Relaxed structures from a DFT study of HF adsorbed on TiN(111), with a full layer of O in the places of the next N, and H on one O in three

They can include metastable forms and reference structures, such as a clean host or a free molecule. Learned potentials proposed many of the starting structures, and made any amorphous part.

A slab (FH5N36O24Ti48), relaxed in r2SCAN+rVV10 with the first 48 atoms held:
114
Lattice="10.3475 0 0 -5.1737 8.9612 0 0 0 27" pbc="T T F"
O 1.725 0 5
O 6.898 0 5
O -0.862 1.494 5
O 4.311 1.494 5
O 1.725 2.987 5
O 6.898 2.987 5
O -0.862 4.481 5
O 4.311 4.481 5
O -3.449 5.974 5
O 1.725 5.974 5
O -0.862 7.468 5
O 4.311 7.468 5
Ti 3.449 0 5.95
Ti 8.623 0 5.95
Ti 0.862 1.494 5.95
Ti 6.036 1.494 5.95
Ti -1.725 2.987 5.95
Ti 3.449 2.987 5.95
Ti 0.862 4.481 5.95
Ti 6.036 4.481 5.95
Ti -1.725 5.974 5.95
Ti 3.449 5.974 5.95
Ti -4.311 7.468 5.95
Ti 0.862 7.468 5.95
N 0 0 7.17
N 5.174 0 7.17
N 2.587 1.494 7.17
N 7.761 1.494 7.17
N 0 2.987 7.17
N 5.174 2.987 7.17
N -2.587 4.481 7.17
N 2.587 4.481 7.17
N 0 5.974 7.17
N 5.174 5.974 7.17
N -2.587 7.468 7.17
N 2.587 7.468 7.17
Ti 1.725 0 8.389
Ti 6.898 0 8.389
Ti -0.862 1.494 8.389
Ti 4.311 1.494 8.389
Ti 1.725 2.987 8.389
Ti 6.898 2.987 8.389
Ti -0.862 4.481 8.389
Ti 4.311 4.481 8.389
Ti -3.449 5.974 8.389
Ti 1.725 5.974 8.389
Ti -0.862 7.468 8.389
Ti 4.311 7.468 8.389
N 0.861 1.497 9.616
N 6.033 1.498 9.616
N -1.719 2.988 9.616
N 3.453 2.986 9.617
N 0.861 4.477 9.615
N 6.034 4.477 9.613
N -1.725 5.978 9.615
N 3.446 5.979 9.615
N -4.307 7.467 9.615
N 0.866 7.469 9.616
N -1.726 8.958 9.614
N 3.446 8.959 9.613
Ti 2.585 1.492 10.842
Ti 7.758 1.494 10.839
Ti 2.591 4.482 10.843
Ti 7.76 4.478 10.836
Ti -0.002 5.973 10.84
Ti 5.169 5.972 10.834
Ti -0.002 8.96 10.84
Ti 5.173 8.957 10.836
Ti 0.003 2.989 10.853
Ti 5.175 2.994 10.859
Ti -2.585 7.469 10.855
Ti 2.589 7.469 10.857
N -0.857 1.503 12.068
N 4.314 1.498 12.074
N 1.712 2.988 12.072
N 6.888 2.984 12.066
N -0.856 4.471 12.072
N 4.317 4.471 12.071
N -3.443 5.979 12.06
N 1.729 5.983 12.07
N -0.877 7.469 12.075
N 4.295 7.467 12.066
N -3.437 8.957 12.064
N 1.731 8.95 12.07
Ti 6.078 4.538 13.239
Ti 3.487 5.908 13.248
Ti 5.973 7.486 13.216
Ti 3.487 0.062 13.281
Ti 8.665 0.071 13.259
Ti 0.901 1.423 13.255
Ti 6.076 1.426 13.252
Ti 3.37 2.987 13.253
Ti 8.54 2.995 13.253
Ti 0.907 4.55 13.261
Ti -1.684 5.912 13.262
Ti 0.785 7.468 13.253
O 5.176 -0.001 14.269
O 2.582 1.493 14.27
O 7.761 1.491 14.267
O 2.588 4.479 14.271
O 7.755 4.483 14.266
O 0 5.969 14.267
O 5.183 5.976 14.307
O 5.171 8.955 14.261
O -0.003 2.984 14.384
O 5.175 2.985 14.385
O -2.601 7.455 14.375
O 2.588 7.466 14.386
H -0.008 2.977 15.347
H 5.182 2.982 15.348
H -2.791 7.337 15.326
H 2.584 7.466 15.35
H 5.768 6.267 15.701
F 6.298 6.553 16.463

A slab (FH5N36O24Ti48), relaxed in r2SCAN+rVV10 with the first 48 atoms held:
114
Lattice="10.3475 0 0 -5.1737 8.9612 0 0 0 27" pbc="T T F"
O 1.725 0 5
O 6.898 0 5
O -0.862 1.494 5
O 4.311 1.494 5
O 1.725 2.987 5
O 6.898 2.987 5
O -0.862 4.481 5
O 4.311 4.481 5
O -3.449 5.974 5
O 1.725 5.974 5
O -0.862 7.468 5
O 4.311 7.468 5
Ti 3.449 0 5.95
Ti 8.623 0 5.95
Ti 0.862 1.494 5.95
Ti 6.036 1.494 5.95
Ti -1.725 2.987 5.95
Ti 3.449 2.987 5.95
Ti 0.862 4.481 5.95
Ti 6.036 4.481 5.95
Ti -1.725 5.974 5.95
Ti 3.449 5.974 5.95
Ti -4.311 7.468 5.95
Ti 0.862 7.468 5.95
N 0 0 7.17
N 5.174 0 7.17
N 2.587 1.494 7.17
N 7.761 1.494 7.17
N 0 2.987 7.17
N 5.174 2.987 7.17
N -2.587 4.481 7.17
N 2.587 4.481 7.17
N 0 5.974 7.17
N 5.174 5.974 7.17
N -2.587 7.468 7.17
N 2.587 7.468 7.17
Ti 1.725 0 8.389
Ti 6.898 0 8.389
Ti -0.862 1.494 8.389
Ti 4.311 1.494 8.389
Ti 1.725 2.987 8.389
Ti 6.898 2.987 8.389
Ti -0.862 4.481 8.389
Ti 4.311 4.481 8.389
Ti -3.449 5.974 8.389
Ti 1.725 5.974 8.389
Ti -0.862 7.468 8.389
Ti 4.311 7.468 8.389
N 0.861 1.497 9.616
N 6.034 1.496 9.617
N -1.719 2.987 9.615
N 3.454 2.987 9.617
N 0.862 4.476 9.613
N 6.034 4.477 9.613
N -1.727 5.978 9.615
N 3.447 5.979 9.616
N -4.308 7.469 9.615
N 0.866 7.468 9.616
N -1.727 8.958 9.614
N 3.447 8.959 9.615
Ti 2.587 1.492 10.84
Ti 7.76 1.497 10.843
Ti 2.589 4.479 10.839
Ti 7.761 4.475 10.834
Ti -0.003 5.971 10.836
Ti 5.172 5.973 10.836
Ti -0.001 8.959 10.842
Ti 5.174 8.959 10.84
Ti 0 2.99 10.857
Ti 5.178 2.992 10.859
Ti -2.587 7.47 10.855
Ti 2.587 7.472 10.854
N -0.857 1.502 12.07
N 4.314 1.498 12.074
N 1.711 2.988 12.07
N 6.887 2.987 12.071
N -0.855 4.466 12.066
N 4.314 4.47 12.066
N -3.449 5.982 12.061
N 1.73 5.984 12.068
N -0.872 7.476 12.064
N 4.3 7.468 12.072
N -3.441 8.949 12.074
N 1.732 8.951 12.072
Ti 8.546 2.988 13.248
Ti 6.065 4.546 13.239
Ti -1.677 5.929 13.216
Ti 3.484 0.063 13.281
Ti 8.66 0.073 13.261
Ti 0.901 1.427 13.253
Ti 6.075 1.425 13.254
Ti 3.37 2.988 13.252
Ti 0.903 4.553 13.26
Ti 3.497 5.906 13.253
Ti 0.782 7.466 13.255
Ti 5.962 7.473 13.262
O 2.585 1.495 14.269
O 7.759 1.494 14.271
O -2.59 4.49 14.307
O 2.585 4.479 14.266
O -0.004 5.968 14.261
O 5.178 5.97 14.266
O 0.001 8.957 14.27
O 5.169 8.959 14.267
O -0.002 2.987 14.386
O 5.172 2.988 14.385
O -2.591 7.451 14.375
O 2.585 7.464 14.384
H 0 2.984 15.35
H 5.167 2.994 15.348
H -2.6 7.228 15.326
H 2.582 7.456 15.347
H -2.636 5.147 15.698
F -2.651 5.751 16.458

A slab (FH5N36O24Ti48), relaxed in rev-vdW-DF2 with the first 48 atoms held:
114
Lattice="10.362 0 0 -5.181 8.9737 0 0 0 27.0378" pbc="T T F"
O 1.727 0 5.007
O 6.908 0 5.007
O -0.863 1.496 5.007
O 4.317 1.496 5.007
O 1.727 2.991 5.007
O 6.908 2.991 5.007
O -0.863 4.487 5.007
O 4.317 4.487 5.007
O -3.454 5.982 5.007
O 1.727 5.982 5.007
O -0.863 7.479 5.007
O 4.317 7.479 5.007
Ti 3.454 0 5.958
Ti 8.635 0 5.958
Ti 0.863 1.496 5.958
Ti 6.045 1.496 5.958
Ti -1.727 2.991 5.958
Ti 3.454 2.991 5.958
Ti 0.863 4.487 5.958
Ti 6.045 4.487 5.958
Ti -1.727 5.982 5.958
Ti 3.454 5.982 5.958
Ti -4.317 7.479 5.958
Ti 0.863 7.479 5.958
N 0 0 7.18
N 5.181 0 7.18
N 2.591 1.496 7.18
N 7.772 1.496 7.18
N 0 2.991 7.18
N 5.181 2.991 7.18
N -2.591 4.487 7.18
N 2.591 4.487 7.18
N 0 5.982 7.18
N 5.181 5.982 7.18
N -2.591 7.479 7.18
N 2.591 7.479 7.18
Ti 1.727 0 8.401
Ti 6.908 0 8.401
Ti -0.863 1.496 8.401
Ti 4.317 1.496 8.401
Ti 1.727 2.991 8.401
Ti 6.908 2.991 8.401
Ti -0.863 4.487 8.401
Ti 4.317 4.487 8.401
Ti -3.454 5.982 8.401
Ti 1.727 5.982 8.401
Ti -0.863 7.479 8.401
Ti 4.317 7.479 8.401
N 0.863 1.5 9.63
N 6.042 1.499 9.63
N -1.722 2.992 9.629
N 3.459 2.991 9.63
N 0.863 4.483 9.626
N 6.043 4.483 9.627
N -1.729 5.986 9.628
N 3.452 5.987 9.629
N -4.314 7.48 9.629
N 0.867 7.479 9.629
N -1.729 8.971 9.627
N 3.452 8.972 9.629
Ti 7.772 4.482 10.849
Ti 2.591 1.494 10.855
Ti 7.771 1.5 10.858
Ti 0 2.994 10.872
Ti 5.186 2.996 10.874
Ti 2.592 4.486 10.853
Ti -0.002 5.98 10.85
Ti 5.18 5.982 10.851
Ti -2.59 7.481 10.87
Ti 2.591 7.482 10.868
Ti -5.18 8.972 10.855
Ti -0.001 8.973 10.857
N -0.858 1.505 12.085
N 4.32 1.5 12.089
N 1.714 2.992 12.085
N 6.897 2.991 12.086
N -0.855 4.473 12.081
N 4.32 4.476 12.081
N -3.453 5.991 12.075
N 1.732 5.992 12.082
N -0.873 7.487 12.078
N 4.306 7.479 12.086
N -3.445 8.962 12.089
N 1.734 8.964 12.086
Ti -1.681 5.938 13.231
Ti 3.489 0.063 13.299
Ti 8.673 0.074 13.277
Ti 0.902 1.429 13.271
Ti 6.083 1.429 13.271
Ti 3.376 2.992 13.269
Ti 8.559 2.992 13.267
Ti 0.904 4.559 13.276
Ti 6.074 4.552 13.257
Ti 3.501 5.915 13.27
Ti 0.784 7.476 13.272
Ti 5.972 7.482 13.279
O 2.589 1.497 14.296
O 7.77 1.496 14.297
O -2.593 4.498 14.335
O 2.588 4.486 14.292
O -0.004 5.978 14.286
O 5.185 5.979 14.291
O 0.002 8.97 14.296
O 5.177 8.972 14.293
O -0.002 2.992 14.412
O 5.179 2.992 14.41
O -2.593 7.46 14.401
O 2.589 7.475 14.409
H 0.002 2.989 15.386
H 5.171 2.997 15.384
H -2.599 7.232 15.362
H 2.586 7.467 15.383
H -2.627 5.142 15.741
F -2.638 5.749 16.516

A slab (FH5N36O24Ti48), relaxed in vdW-DF2 with the first 48 atoms held:
114
Lattice="10.6041 0 0 -5.3021 9.1834 0 0 0 27.6696" pbc="T T F"
O 1.768 0 5.124
O 7.069 0 5.124
O -0.883 1.531 5.124
O 4.418 1.531 5.124
O 1.768 3.061 5.124
O 7.069 3.061 5.124
O -0.883 4.592 5.124
O 4.418 4.592 5.124
O -3.535 6.122 5.124
O 1.768 6.122 5.124
O -0.883 7.653 5.124
O 4.418 7.653 5.124
Ti 3.534 0 6.098
Ti 8.837 0 6.098
Ti 0.883 1.531 6.098
Ti 6.186 1.531 6.098
Ti -1.768 3.061 6.098
Ti 3.534 3.061 6.098
Ti 0.883 4.592 6.098
Ti 6.186 4.592 6.098
Ti -1.768 6.122 6.098
Ti 3.534 6.122 6.098
Ti -4.418 7.653 6.098
Ti 0.883 7.653 6.098
N 0 0 7.348
N 5.302 0 7.348
N 2.651 1.531 7.348
N 7.953 1.531 7.348
N 0 3.061 7.348
N 5.302 3.061 7.348
N -2.651 4.592 7.348
N 2.651 4.592 7.348
N 0 6.122 7.348
N 5.302 6.122 7.348
N -2.651 7.653 7.348
N 2.651 7.653 7.348
Ti 1.768 0 8.597
Ti 7.069 0 8.597
Ti -0.883 1.531 8.597
Ti 4.418 1.531 8.597
Ti 1.768 3.061 8.597
Ti 7.069 3.061 8.597
Ti -0.883 4.592 8.597
Ti 4.418 4.592 8.597
Ti -3.535 6.122 8.597
Ti 1.768 6.122 8.597
Ti -0.883 7.653 8.597
Ti 4.418 7.653 8.597
N 0.883 4.586 9.85
N 6.183 4.587 9.85
N 0.883 1.535 9.853
N 6.183 1.534 9.854
N -1.762 3.061 9.851
N 3.54 3.061 9.853
N -1.77 6.126 9.851
N 3.533 6.128 9.852
N -4.414 7.655 9.852
N 0.888 7.654 9.852
N -1.77 9.179 9.851
N 3.532 9.18 9.852
Ti 2.651 1.528 11.1
Ti 7.952 1.534 11.102
Ti 0.001 3.064 11.131
Ti 5.307 3.066 11.131
Ti 2.653 4.589 11.098
Ti 7.954 4.586 11.093
Ti -0.003 6.118 11.095
Ti 5.302 6.121 11.097
Ti -2.65 7.655 11.129
Ti 2.651 7.657 11.127
Ti -0.001 9.18 11.102
Ti 5.302 9.181 11.1
N -0.879 1.537 12.366
N 4.421 1.534 12.369
N 1.756 3.061 12.366
N 7.06 3.061 12.367
N -0.877 4.579 12.362
N 4.421 4.582 12.363
N -3.534 6.128 12.357
N 1.772 6.13 12.364
N -0.892 7.659 12.361
N 4.408 7.653 12.368
N -3.528 9.172 12.37
N 1.774 9.174 12.368
Ti -1.716 6.065 13.544
Ti 3.576 0.076 13.609
Ti 8.881 0.085 13.59
Ti 0.929 1.454 13.581
Ti 6.231 1.452 13.582
Ti 3.444 3.062 13.58
Ti 8.748 3.063 13.578
Ti 0.931 4.675 13.59
Ti 6.223 4.667 13.568
Ti 3.589 6.044 13.582
Ti 0.791 7.651 13.584
Ti 6.098 7.658 13.592
O 2.65 1.531 14.604
O 7.952 1.531 14.605
O -2.653 4.598 14.639
O 2.649 4.591 14.601
O -0.002 6.116 14.595
O 5.306 6.119 14.599
O 0.001 9.179 14.605
O 5.299 9.181 14.603
O -0.002 3.062 14.724
O 5.3 3.062 14.722
O -2.652 7.637 14.717
O 2.65 7.649 14.722
H 0 3.058 15.695
H 5.294 3.067 15.694
H -2.654 7.481 15.682
H 2.648 7.641 15.693
H -2.686 5.224 16.162
F -2.697 5.8 16.942
